Relaxed structures: BeSi3 on amorphous ZrO2

The learned potential PET-MAD made the oxide and the electrode by melting and quenching. DFT then relaxed the atoms toward forces of 0.1 eV/Å.

A periodic stack of oxide and electrode (Be24O84Si73Zr42), relaxed in r2SCAN:
223
Lattice="10.5 0 0 0 10.5 0 0 0 27.8758" pbc="T T T"
Zr 9.418 0.779 0.105
Zr 1.781 2.877 0.103
Zr 7.184 3.17 0.416
Zr 1.68 8.65 0.433
Zr 9.579 5.861 0.481
O 3.112 4.41 0.581
O 0.797 6.862 0.886
O 2.98 1.447 1.018
O 3.499 6.889 0.957
O 5.51 9.797 0.983
O 0.497 4.297 1.105
O 6.19 7.259 1.175
O 8.139 9.662 1.274
O 0.433 1.685 1.431
O 5.733 1.917 1.492
O 5.798 4.567 1.481
O 8.325 1.789 1.624
O 8.46 4.527 1.644
O 2.966 9.397 1.839
Zr 2.076 5.539 1.972
O 8.911 7.055 2.004
Zr 4.564 8.186 2.193
O 0.474 9.493 2.309
Zr 6.808 0.292 2.374
Zr 1.94 0.594 2.591
Zr 7.177 6.099 2.642
Zr 9.953 3.01 2.76
Zr 5.186 3.28 3.117
O 3.451 4.553 3.211
Zr 9.407 8.623 3.307
O 3.606 1.854 3.479
O 5.363 6.792 3.521
O 2.644 7.036 3.474
O 5.461 9.557 3.563
O 0.707 4.467 3.662
O 0.914 1.818 3.949
O 6.799 4.496 3.933
O 8.187 10.254 3.905
O 6.11 1.594 4.092
O 7.675 7.539 4.078
O 8.769 2.626 4.274
O 0.078 7.133 4.268
O 2.467 10.207 4.478
Zr 2.38 3.252 4.632
Zr 3.982 6.021 4.842
Zr 4.416 0.429 4.974
Zr 1.781 8.269 5.019
O 4.684 3.927 5.147
O 4.038 8.151 5.349
Zr 6.169 8.213 5.277
O 0.079 9.525 5.266
Zr 7.926 1.208 5.377
Zr 0.124 5.475 5.494
O 2.281 5.13 5.633
O 3.121 1.769 5.914
Zr 6.593 4.363 5.982
O 6.139 10.217 6.026
Zr 1.097 0.836 6.128
O 8.606 5.099 6.126
O 0.972 3.033 6.198
O 5.688 6.267 6.208
O 9.511 1.105 6.551
Be 10.102 8.941 6.637
O 6.868 2.501 6.664
Be 2.554 5.427 7.179
Si 8.174 8 7.198
Be 3.59 1.772 7.381
Si 0.941 7.26 7.403
Be 4.725 6.029 7.521
Be 5.391 10.473 7.463
Be 1.481 3.346 7.598
Si 8.732 5.78 7.74
Be 5.815 2.182 7.807
Si 3.106 9.813 7.762
Be 9.719 0.874 8.072
Si 4.125 3.882 8.15
Si 3.134 7.468 8.182
Si 0.391 5.148 8.507
Si 6.637 8.803 8.838
Si 1.469 0.928 8.873
Si 9.045 9.414 8.963
Si 7.243 5.174 9.409
Si 6.046 0.613 9.511
Si 5.543 6.81 9.463
Be 1.614 6.699 9.634
Si 9.325 2.383 9.702
Si 7.065 2.876 9.838
Si 3.822 0.167 9.931
Si 0.117 8.167 10.134
Si 3.819 3.886 10.488
Si 2.513 1.975 10.698
Be 7.512 9.767 10.668
Si 0.13 3.962 10.953
Si 0.693 10.182 10.988
Si 9.122 0.664 11.215
Si 8.784 5.413 11.166
Si 2.516 5.522 11.503
Si 4.426 6.955 11.502
Si 5.736 3.346 11.739
Si 3.979 9.202 11.721
Si 9.246 7.571 11.877
Be 5.879 10.255 11.917
Si 7.226 4.818 12.741
Si 7.409 8.753 12.769
Si 2.021 9.733 12.85
Si 2.166 1.653 13.057
Si 6.119 6.823 13.108
Si 6.231 1.544 13.186
Si 0.114 3.051 13.204
Si 8.737 1.558 13.326
Be 4.193 2.573 13.529
Be 4.466 0.035 13.594
Si 3.302 4.611 13.676
Si 10.421 6.905 13.772
Si 8.393 10.086 14.52
Be 10.362 4.811 14.563
Si 1.753 8.168 14.575
Si 8.107 3.983 14.754
Si 4.871 5.908 14.807
Be 1.327 10.353 15.085
Si 8.834 6.251 15.44
Si 10.111 8.774 15.377
Si 5.708 2.154 15.462
Si 1.815 4.446 15.595
Si 4.637 9.363 15.647
Si 3.532 7.387 15.941
Si 6.078 4.368 16.132
Si 7.321 0.66 16.405
Si 0.367 1.163 16.578
Si 9.219 2.933 16.848
Si 2.809 10.244 16.787
Si 10.373 5.058 16.851
Si 4.119 1.639 17.024
Si 2.116 2.688 17.032
Si 7.885 7.503 17.192
Si 6.348 9.234 17.293
Si 10.024 8.213 17.663
Be 1.865 4.894 17.957
Si 7.481 4.027 18.144
Si 4.961 5.204 18.141
Si 3.1 6.729 18.142
Be 7.689 1.733 18.388
Be 0.749 6.575 18.461
Si 0.08 10.275 18.5
Si 6.938 6.242 18.859
Si 2.289 9.777 19.042
Si 5.11 1.567 19.09
Si 1.567 3.032 19.289
Si 9.65 2.973 19.319
Si 6.053 8.806 19.748
Si 5.661 3.691 19.759
Be 3.663 8.031 19.949
Si 9.073 0.739 19.974
Be 6.808 0.482 20.102
Si 3.035 1.24 20.059
Be 8.631 4.877 20.142
Be 0.706 5.03 20.054
Si 9.763 6.958 20.135
Be 7.544 7.213 20.702
Be 8.155 9.368 20.936
O 2.996 7.721 21.338
O 6.737 1.303 21.458
O 1.276 5.001 21.527
O 8.164 4.433 21.61
O 10.376 7.139 21.722
O 3.075 1.269 21.81
O 4.566 5.81 21.804
O 1.055 9.929 22.12
O 4.823 9.964 22.093
Zr 1.616 2.845 22.227
O 7.251 6.893 22.245
Zr 8.295 2.394 22.283
Zr 6.261 5.091 22.295
O 10.159 3.119 22.38
Zr 2.926 9.354 22.513
Zr 9.813 5.316 22.616
Zr 2.812 6.04 22.576
O 8.411 9.371 22.554
Zr 5.175 1.385 22.753
O 3.156 3.845 22.908
Zr 6.268 8.667 22.927
Zr 10.378 8.701 23.031
O 6.502 3.116 23.153
O 1.663 7.658 23.642
O 4.528 8.05 23.78
O 6.424 0.149 23.868
O 0.704 4.675 23.998
O 8.772 1.731 24.229
O 9.709 6.866 24.223
O 1.404 2.125 24.283
O 8.585 4.391 24.392
O 6.289 5.472 24.379
O 4.646 2.361 24.493
O 2.917 10.039 24.462
O 2.949 5.722 24.652
Zr 8.229 10.315 24.732
O 10.308 9.883 24.752
O 7.357 8.292 24.861
Zr 3.011 3.581 24.982
Zr 6.229 3.561 25.237
Zr 10.111 3.293 25.312
Zr 1.085 6.298 25.296
Zr 7.993 6.296 25.374
Zr 1.521 0.34 25.704
Zr 3.941 8.501 25.677
O 4.533 4.356 26.179
O 1.451 4.111 26.281
O 9.867 5.431 26.356
O 5.363 9.846 26.351
O 3.002 1.925 26.459
O 2.118 7.621 26.463
O 0.371 1.769 26.681
O 5.279 7.28 26.669
O 8.067 10.352 26.708
O 6.017 2.178 26.855
O 6.97 4.801 26.906
O 8.718 2.681 27.033
O 2.941 9.898 27.041
O 8.262 7.227 27.211
O 0.382 9.876 27.43
Zr 6.833 8.711 27.481
Zr 4.541 0.877 27.558
Zr 4.852 5.581 27.771

A periodic stack of oxide and electrode (Be24O84Si73Zr42), relaxed in r2SCAN:
223
Lattice="10.5 0 0 0 10.5 0 0 0 28.3196" pbc="T T T"
Zr 6.41 8.652 0.197
Zr 3.947 0.237 0.399
Zr 7.801 1.929 0.455
Zr 3.624 3.631 0.639
O 7.427 3.954 0.918
O 6.761 0.211 1.056
O 9.751 2.607 1.234
O 1.786 2.921 1.163
O 10.227 5.117 1.19
O 5.774 6.867 1.154
Zr 9.656 7.093 1.319
O 4.637 9.082 1.335
O 2.136 0.083 1.366
O 8.054 8.558 1.458
O 4.496 1.865 1.653
O 2.046 7.695 1.829
O 10.356 0.122 2.046
O 3.913 5.126 1.979
Zr 4.007 7.351 2.379
Zr 8.773 4.071 2.513
O 7.75 1.879 2.605
O 8.327 6.097 2.574
Zr 8.325 10.168 2.607
Zr 0.906 1.975 2.664
Zr 1.365 9.177 2.961
O 9.99 8.127 3.167
Zr 5.722 1.431 3.35
O 3.394 8.941 3.625
O 10.201 3.138 3.738
O 5.753 3.497 3.726
O 6.65 10.111 3.731
O 2.514 3.195 3.761
Zr 3.903 4.664 3.985
O 1.535 0.619 4.141
O 5.162 6.616 4.097
O 2.679 6.229 4.166
O 0.087 5.751 4.54
Zr 8.836 6.734 4.487
O 8.223 4.586 4.583
O 9.142 10.456 4.575
O 4.129 1.006 4.689
O 1.297 8.839 5.23
O 6.655 1.546 5.328
O 7.489 8.028 5.361
Zr 3.498 9.689 5.447
Zr 2.657 2.262 5.587
Zr 6.675 3.547 5.6
Zr 10.075 3.958 5.715
Zr 1.499 6.707 5.735
Zr 0.208 0.093 5.837
Zr 7.376 10.182 5.81
O 4.307 3.655 5.857
Zr 5.619 7.285 5.912
O 0.55 2.088 6.06
O 5.405 9.374 6.062
O 1.625 4.578 6.288
O 3.473 7.691 6.34
O 6.239 5.401 6.41
O 8.448 3.039 6.615
O 2.46 0.44 6.873
O 9.236 10.142 7.106
Si 9.483 6.428 7.249
Be 4.293 3.355 7.401
Si 1.932 3.902 7.872
Be 5.876 5.188 7.907
Be 3.126 7.506 7.883
Be 8.373 2.639 8.091
Si 3.276 1.374 8.164
Si 6.919 0.68 8.472
Be 9.256 0.113 8.587
Si 3.687 5.415 8.598
Si 7.525 6.856 8.555
Si 10.038 4.278 8.718
Si 0.723 7.343 8.747
Si 6.067 2.954 8.905
Si 4.851 0.022 9.314
Si 4.757 8.225 9.289
Si 7.717 4.617 9.426
Si 9.982 1.994 9.643
Si 2.501 8.939 9.615
Si 1.815 2.228 9.855
Be 1.001 0.101 9.975
Si 9.969 8.934 9.997
Be 2.319 6.724 10.305
Si 0.333 5.644 10.417
Si 7.863 9.884 10.361
Si 7.698 7.616 10.774
Be 5.001 3.241 10.94
Si 4.158 5.375 10.939
Be 4.064 9.252 11.303
Si 5.438 7.371 11.407
Si 5.22 0.887 11.496
Si 2.672 3.602 11.543
Si 8.992 2.379 11.726
Si 7.895 4.451 11.757
Si 9.293 6.296 12.043
Si 0.538 9.39 11.98
Si 1.758 0.927 12.05
Be 1.95 5.646 12.06
Si 7.425 0.727 12.253
Si 2.316 7.92 12.358
Be 3.684 0.121 12.969
Si 4.088 2.391 12.966
Si 5.906 4.109 13.041
Be 4.341 8.496 13.248
Si 0.233 2.284 13.265
Be 0.393 6.124 13.712
Si 1.485 4.203 13.799
Si 9.886 9.489 13.961
Si 7.643 9.873 14.139
Be 2.606 1.313 14.373
Si 7.126 2.66 14.512
Si 6.128 8.073 14.57
Si 1.925 7.789 14.7
Be 3.282 3.524 14.834
Si 5.046 5.35 14.883
Si 9.845 7.474 15.083
Si 4.126 10.126 15.141
Be 9.264 2.451 15.222
Si 0.587 0.865 15.319
Si 7.616 6.386 15.527
Si 10.283 4.583 15.708
Si 5.802 1.206 15.886
Be 8.163 4.222 15.921
Be 0.623 9.14 15.919
Si 8.138 0.659 16.052
Si 3.523 6.739 16.069
Si 5.001 3.388 16.165
Si 2.316 10.276 16.627
Si 0.786 2.721 16.753
Be 6.334 5.019 16.783
Si 5.079 8.492 16.764
Si 2.914 3.471 17.243
Be 9.819 7.991 17.255
Si 7.282 7.648 17.487
Si 0.083 5.987 17.64
Si 2.374 5.632 17.888
Si 8.407 9.75 17.98
Si 7.896 3.393 18.101
Si 1.369 8.354 18.073
Si 6.15 1.835 18.174
Be 3.472 7.48 18.346
Si 10.09 2.61 18.767
Si 5.614 5.471 18.818
Si 2.845 0.404 18.87
Si 4.012 2.392 18.961
Si 4.763 9.46 18.998
Si 6.781 0.06 19.517
Si 10.003 4.807 19.62
Si 10.243 9.29 19.572
Si 7.22 7 19.763
Si 0.784 0.901 20.015
Si 7.626 4.672 20.165
Be 2.93 6.159 20.164
Si 4.899 7.435 20.17
Si 4.194 4.273 20.294
Be 8.893 8.104 21.025
O 1.986 6.722 21.305
Be 2.082 2.374 21.414
O 4.975 3.959 21.779
O 3.617 9.624 21.908
O 8.231 2.327 22.001
O 1.282 3.584 21.998
O 9.565 6.971 21.97
Zr 0.458 5.569 22.118
O 7.887 8.84 22.063
Zr 7.636 0.329 22.253
O 9.771 0.309 22.471
O 3.15 2.183 22.509
Zr 3.264 7.768 22.528
O 5.873 1.259 22.609
Zr 10.136 2.415 22.621
Zr 6.735 3.595 22.753
Zr 4.061 0.542 23.179
Zr 3.381 4.235 23.227
O 4.336 6.25 23.334
O 9.667 4.303 23.388
Zr 8.153 7.289 23.44
O 7.158 5.447 23.58
O 1.832 5.558 23.756
O 1.737 8.474 23.785
Zr 0.295 9.996 23.988
O 5.103 4.024 24.381
O 6.49 7.935 24.441
O 9.458 8.575 24.356
O 4.3 9.166 24.448
O 7.607 0.18 24.476
O 2.199 0.336 24.504
O 10.261 1.708 24.526
O 7.504 2.845 24.677
O 4.715 1.233 25.119
O 2.658 3.523 25.101
Zr 5.578 6.231 25.088
Zr 8.749 4.446 25.309
O 8.826 6.465 25.264
Zr 6.086 9.747 25.489
Zr 2.695 8.664 25.675
O 3.573 6.801 25.817
Zr 8.778 1.161 25.942
Zr 1.886 5.542 25.862
Zr 2.486 1.707 25.954
Zr 5.644 2.893 26.053
O 10.35 10.064 26.065
O 6.873 4.83 26.177
O 1.069 7.429 26.152
O 0.069 4.788 26.296
Zr 9.436 8.033 26.439
O 7.678 9.161 26.743
O 6.844 1.527 26.916
O 5.931 7.127 26.937
O 8.972 3.031 26.962
O 0.945 1.844 27.214
O 5.08 9.768 27.229
O 2.45 10.117 27.153
O 3.871 2.008 27.434
O 5.104 4.202 27.67
O 2.26 4.575 27.656
O 9.117 0.624 27.969
O 8.463 6.684 27.956
Zr 0.31 3.701 28.084
Zr 6.652 5.58 28.174
Zr 0.539 10.452 28.202
O 10.415 8.523 28.302

A periodic stack of oxide and electrode (Be24O84Si73Zr42), relaxed in r2SCAN:
223
Lattice="10.5 0 0 0 10.5 0 0 0 28.1214" pbc="T T T"
Zr 6.78 6.543 0.013
O 5.191 10.251 0.02
O 9.008 4.576 0.095
O 0.484 0.81 0.243
Zr 8.569 9.383 0.186
Zr 4.143 8.467 0.324
Zr 1.792 2.359 0.412
Zr 7.782 2.784 0.365
Zr 1.718 5.871 0.46
O 6.764 4.598 0.965
O 8.093 0.736 1.143
O 5.817 2.172 1.112
O 4.95 6.544 1.07
O 3.375 1.248 1.241
O 6.87 8.742 1.18
O 1.101 4.147 1.314
O 2.479 7.606 1.358
Zr 4.906 4.254 1.509
O 8.239 6.728 1.567
Zr 5.981 0.175 1.943
O 0.28 6.438 1.882
O 9.519 9.235 2.025
Zr 9.262 5.021 2.123
O 8.871 2.87 2.247
Zr 10.046 0.816 2.26
O 4.354 9.155 2.339
O 3.167 5.238 2.408
O 1.286 2.049 2.506
O 1.298 10.027 2.629
Zr 0.772 8.115 2.888
Zr 2.888 0.72 3.134
Zr 4.1 7.13 3.113
Zr 7.879 8.081 3.115
O 6.136 7.004 3.349
O 5.4 4.051 3.374
O 7.239 9.986 3.438
Zr 1.812 3.961 3.45
O 4.981 0.915 3.586
O 10.406 4.267 3.789
O 7.98 4.969 3.895
O 3.136 2.54 4.114
O 2.251 7.494 4.141
O 9.849 1.21 4.19
O 9.718 7.856 4.205
Zr 8.722 3.093 4.471
O 7.136 1.885 4.752
Zr 5.128 2.714 4.804
O 4.392 6.376 5.017
O 2.004 0.174 5.172
Zr 6.472 6.052 5.184
O 7.38 8.04 5.247
O 2.155 4.663 5.361
O 4.95 9.364 5.382
Zr 6.672 10.333 5.35
O 6.18 4.12 5.997
Zr 2.531 6.559 6.036
Zr 0.205 0.854 6.112
O 8.856 10.073 6.203
O 5.205 1.197 6.343
O 9.716 2.678 6.258
Zr 9.162 7.872 6.332
O 8.263 5.989 6.537
O 0.553 7.073 6.458
Zr 3.565 10.306 6.472
Be 2.831 3.948 6.628
O 2.998 8.407 6.991
Si 4.952 4.359 7.218
Si 2.133 2.087 7.742
Be 9.406 3.202 7.661
Be 8.308 10.319 7.695
Be 5.615 1.239 7.823
Si 8.881 5.383 8.022
Be 0.507 6.565 7.959
Si 5.771 6.645 8.013
Si 2.353 5.277 8.583
Si 7.609 1.808 8.667
Si 7.52 8.442 8.73
Si 3.021 8.612 8.701
Si 10.252 0.286 8.889
Si 5.656 3.281 9.207
Si 0.755 8.65 9.196
Si 4.644 10.292 9.236
Be 9.352 7.2 9.291
Si 0.416 2.546 9.366
Be 8.767 3.538 9.525
Si 6.938 5.273 9.517
Si 3.982 6.734 9.474
Si 3.109 1.453 9.831
Be 8.328 10.299 9.875
Si 2.058 3.918 10.477
Be 6.326 9.551 10.581
Be 8.071 8.054 10.923
Si 7.293 1.401 11.028
Be 4.202 3.089 10.957
Be 10.238 9.849 10.955
Si 1.247 0.99 11.177
Si 1.096 7.851 11.332
Si 6.459 6.229 11.637
Si 9.75 6.459 11.593
Be 4.305 7.271 11.577
Si 8.671 3.443 11.775
Si 5.16 1.265 12.078
Si 4.378 5.041 12.05
Be 8.174 9.977 12.059
Si 0.779 4.766 12.26
Si 4.309 9.599 12.315
Be 6.362 8.317 12.507
Be 9.663 8.464 12.533
Si 2.496 6.272 12.872
Si 1.321 9.572 12.859
Si 6.936 4.403 13.058
Si 8.494 1.561 13.21
Be 5.032 3.198 13.242
Be 10.309 3.175 13.423
Si 1.516 1.531 13.488
Be 9.732 10.294 13.554
Be 8.158 8.875 14.089
Si 9.456 6.969 14.162
Si 6.379 1.631 14.316
Si 3.596 4.706 14.353
Si 2.245 8.016 14.531
Si 3.337 2.447 14.565
Si 4.299 9.197 14.626
Be 10.218 1.574 14.789
Si 7.651 5.729 14.819
Si 6.272 7.85 14.824
Be 0.939 10.211 14.95
Si 6.659 10.082 15.627
Si 10.301 3.708 15.715
Si 9.11 10.337 15.71
Si 0.613 6.971 15.893
Si 4.753 4.9 16.332
Si 6.317 3.039 16.374
Si 2.764 9.898 16.351
Si 8.219 4.293 16.623
Si 2.887 1.662 16.718
Si 9.233 1.929 16.944
Si 5.452 7.036 16.862
Si 10.227 8.811 17.086
Be 0.94 5.204 17.247
Si 1.172 2.994 17.629
Si 3.715 8.311 17.861
Si 3.083 4.616 17.962
Si 6.499 10.209 18.098
Si 6.135 2.027 18.506
Si 3.884 2.506 18.626
Si 8.341 8.669 18.559
Si 6.898 6.854 18.679
Si 0.941 10.018 18.781
Si 8.243 4.967 18.877
Si 9.914 1.26 19.127
Si 2.875 6.604 19.225
Si 0.06 5.052 19.4
Si 4.84 9.417 19.686
Be 8.281 0.059 20.011
Si 5.016 7.033 20.102
Si 6.715 3.706 20.151
Si 0.639 2.912 20.272
Si 9.998 8.909 20.301
Si 2.77 1.856 20.521
Si 0.872 6.995 20.534
Si 2.652 9.989 20.46
O 7.475 0.239 21.298
O 7.645 2.912 21.369
Zr 5.939 1.522 21.574
O 5.15 6.522 21.725
O 3.85 2.316 21.76
O 0.252 3.095 21.996
O 2.767 4.805 21.96
O 7.412 8.21 22.126
O 1.21 7.033 22.234
Zr 4.633 4.521 22.39
O 9.451 5.486 22.563
Zr 5.361 8.558 22.552
Zr 8.751 9.909 22.741
O 5.037 0.069 22.799
O 0.258 10.349 22.762
Zr 1.052 5.002 22.931
Zr 1.786 8.981 22.868
Zr 8.674 3.631 22.966
O 6.928 4.949 23.339
O 9.031 1.563 23.403
O 5.646 2.657 23.35
Zr 7.963 6.751 23.413
Zr 0.717 1.667 23.677
O 3.634 8.193 23.725
O 9.225 8.285 24.049
O 2.331 0.25 24.071
Zr 4.033 1.382 24.126
O 2.418 2.863 24.135
O 6.273 7.826 24.331
O 7.418 10.344 24.309
O 10.485 3.671 24.353
O 4.433 5.011 24.383
O 1.875 5.723 24.668
O 8.09 3.369 24.95
O 1.209 8.419 25.07
Zr 6.153 4.02 25.207
O 8.981 5.91 25.219
O 10.445 0.789 25.405
Zr 8.387 1.369 25.454
Zr 2.965 7.382 25.46
O 4.943 0.255 25.606
O 4.442 2.826 25.675
Zr 2.883 4.163 25.774
Zr 6.356 9.264 25.798
Zr 9.912 7.58 25.882
Zr 9.82 4.331 26.327
O 6.458 5.324 26.582
Zr 1.282 10.279 26.583
O 6.602 2.369 26.736
O 7.757 10.428 26.783
O 2.634 1.27 26.853
O 1.238 3.687 26.862
O 5.283 7.821 26.892
O 7.991 7.863 26.923
O 3.098 5.957 26.961
O 2.793 8.861 26.972
O 9.202 2.43 27.051
O 0.339 6.188 27.08
O 10.347 8.987 27.333
Zr 4.687 1.599 27.425
O 3.663 3.505 28.068

A periodic stack of oxide and electrode (Be24O84Si73Zr42), relaxed in r2SCAN:
223
Lattice="10.5 0 0 0 10.5 0 0 0 28.4955" pbc="T T T"
O 4.862 2.49 0.062
Zr 9.202 8.93 0.192
Zr 7.242 5.608 0.38
Zr 10.167 3.974 0.489
Zr 4.114 7.339 0.51
O 2.932 0.454 0.603
O 5.28 9.062 0.584
O 8.846 2.246 0.765
O 1.401 2.675 0.776
O 2.341 8.179 1.037
O 7.74 7.699 1.074
O 0.31 10.392 1.14
Zr 6.771 2.268 1.155
O 1.077 5.143 1.199
O 5.539 6.194 1.365
O 10.255 7.761 1.508
O 3.468 3.98 1.72
O 8.779 5.261 1.802
O 8.261 10.158 1.758
O 6.549 4.109 1.904
O 5.557 0.85 2.008
Zr 2.225 9.895 2.168
Zr 1.439 6.706 2.316
Zr 6.427 9.392 2.277
Zr 9.69 1.151 2.505
O 10.178 3.22 2.706
O 3.637 6.799 2.733
Zr 1.853 3.205 2.865
Zr 8.775 7.174 2.895
Zr 4.714 4.907 2.985
O 1.401 1.09 3.154
O 7.757 2.027 3.171
O 4.185 9.512 3.167
Zr 8.142 4.084 3.466
O 6.737 7.826 3.542
O 2.076 5.046 3.652
O 1.765 8.545 3.697
O 3.927 2.845 3.811
O 0.084 6.56 3.778
Zr 4.709 1.008 4.149
O 6.203 4.303 4.276
O 9.119 8.615 4.295
O 6.629 10.337 4.265
O 9.72 0.932 4.518
O 8.313 5.821 4.454
Zr 3.65 7.851 4.497
O 4.169 5.557 5.027
O 3.112 0.413 5.124
O 1.382 3.022 5.082
Zr 7.831 1.414 5.303
Zr 1.201 1.005 5.388
O 8.5 3.382 5.441
Zr 0.229 7.732 5.447
Zr 7.356 8.586 5.401
O 5.82 1.996 5.594
Zr 2.121 4.929 5.656
O 2.248 7.131 5.747
O 5.209 8.445 5.833
Zr 5.269 3.978 6.044
O 0.586 9.577 6.131
O 0.298 5.69 6.433
O 8.057 10.215 6.373
Zr 8.63 5.179 6.544
O 8.787 7.369 6.503
O 3.335 3.826 6.866
O 6.557 5.317 6.881
Si 5.107 8.906 7.473
Be 0.524 9.771 7.643
Be 8.2 10.46 7.868
Be 0.301 5.621 8.029
Be 8.831 7.584 8.038
Si 2.156 0.83 8.109
Be 3.208 2.962 8.139
Si 4.45 0.517 8.244
Si 10.136 1.272 8.33
Be 6.649 4.894 8.365
Si 9.644 3.556 8.502
Si 7.746 2.024 8.661
Si 3.627 7.6 8.721
Si 7.037 8.671 8.779
Si 5.471 2.92 8.858
Si 0.25 7.806 9.104
Si 2.132 9.291 9.333
Be 1.19 4.134 9.502
Si 8.484 5.825 9.549
Si 1.928 6.175 9.509
Be 7.312 0.038 9.933
Be 1.779 2.083 9.939
Si 3.288 3.729 10.265
Be 6.494 1.846 10.445
Si 4.995 0.167 10.476
Si 6.281 5.253 10.521
Si 4.932 7.102 10.529
Si 9.959 0.885 10.63
Si 9.936 4.386 10.761
Be 6.473 8.824 10.915
Be 5.353 3.41 11.208
Si 10.181 7.841 11.359
Si 3.53 1.713 11.486
Si 7.582 7.029 11.476
Be 1.613 4.922 11.578
Be 2.983 6.923 11.632
Si 8.638 9.609 11.614
Be 4.241 5.189 11.786
Si 1.872 9.082 11.807
Si 1.419 0.875 11.904
Si 9.096 2.596 11.98
Si 4.374 8.858 12.103
Si 6.889 2.427 12.491
Be 0.02 4.112 13.17
Si 10.155 6.292 13.173
Si 5.335 3.981 13.377
Si 0.11 1.84 13.653
Si 3.198 6.081 13.757
Si 7.954 6.653 13.76
Si 9.499 10.243 13.758
Si 3.663 2.114 13.856
Si 2.176 3.959 13.891
Si 5.797 1.029 13.989
Si 1.177 9.362 14.086
Si 5.262 9.222 14.291
Si 1.261 7.146 14.631
Si 6.624 5.108 14.928
Si 2.324 0.604 15.257
Si 9.751 3.424 15.279
Si 7.22 8.275 15.279
Si 4.64 6.062 15.695
Si 8.395 10.192 15.802
Si 6.753 1.38 16.023
Be 0.606 1.756 16.08
Si 1.274 4.12 16.116
Si 3.84 9.52 16.202
Si 7.627 3.485 16.352
Si 4.517 3.872 16.568
Si 0.978 6.385 16.802
Si 7.102 6.735 17.125
Be 4.551 7.623 17.297
Si 9.943 0.413 17.407
Si 5.233 0.437 17.491
Be 3.213 5.833 17.546
Be 2.408 8.091 17.622
Si 2.633 3.498 17.934
Be 6.175 4.64 17.88
Si 9.39 6.286 18.031
Si 0.657 9.261 18.549
Si 8.556 4.066 18.569
Si 3.584 1.51 18.756
Si 8.782 1.651 19.075
Si 6.142 7.13 19.25
Si 6.749 0.469 19.323
Si 3.766 7.248 19.417
Si 3.046 4.968 19.786
Si 9.655 7.854 19.843
Si 2.087 0.165 19.905
Si 5.218 3.965 20.005
Si 7.425 8.834 20.143
Si 7.16 5.177 20.175
Be 10.338 0.569 20.319
Si 0.83 4.259 20.52
Si 5.071 1.76 20.58
Be 3.014 8.924 21.008
Si 1.32 2.02 21.206
Be 8.363 10.298 21.384
O 9.926 10.157 21.546
O 7.903 5.403 21.713
O 2.026 8.003 21.989
O 4.212 9.322 21.991
O 0.715 4.715 22.235
O 3.99 5.642 22.483
O 5.811 7.414 22.528
Zr 0.135 8.212 22.532
O 7.748 0.412 22.634
Zr 2.746 4.059 22.623
Zr 3.396 0.826 22.724
Zr 6.101 5.486 22.869
Zr 6.202 9.401 22.89
O 8.686 2.846 23.076
Zr 3.721 7.547 23.136
Zr 9.867 1.093 23.224
Zr 9.317 4.861 23.225
O 5.335 0.692 23.613
O 5.665 3.668 23.687
Zr 6.841 2.024 23.788
O 10.013 6.79 23.842
O 2.951 2.477 23.885
O 2.409 10.105 23.91
O 10.103 9.571 23.962
O 7.583 5.332 24.384
O 2.327 4.847 24.461
O 4.769 8.735 24.452
O 7.322 8.709 24.547
O 0.483 1.667 24.679
O 5.082 6.193 24.889
O 2.442 7.478 24.862
O 10.116 4.352 25.007
O 8.398 0.872 25.11
Zr 1.438 3.201 25.395
Zr 3.001 9.353 25.634
Zr 8.945 9.434 25.615
O 6.935 2.695 25.677
Zr 6.226 4.572 25.882
Zr 3.301 5.93 26.039
Zr 10.322 6.052 26.143
Zr 5.986 8.16 26.092
O 4.324 4.154 26.424
O 4.75 10.157 26.488
O 1.43 5.042 26.795
O 9.984 7.998 26.776
O 2.415 2.223 26.903
O 4.025 7.764 26.921
O 1.633 9.962 26.871
Zr 8.337 1.911 26.972
O 6.465 6.327 27.1
O 7.552 8.911 27.125
O 10.288 2.709 27.198
O 9.527 0.138 27.362
O 9.294 5.451 27.717
O 7.245 3.808 27.847
Zr 1.001 0.989 27.906
O 6.859 0.983 28.024
Zr 3.246 3.614 28.248
O 3.407 5.683 28.16
Zr 4.804 0.451 28.263
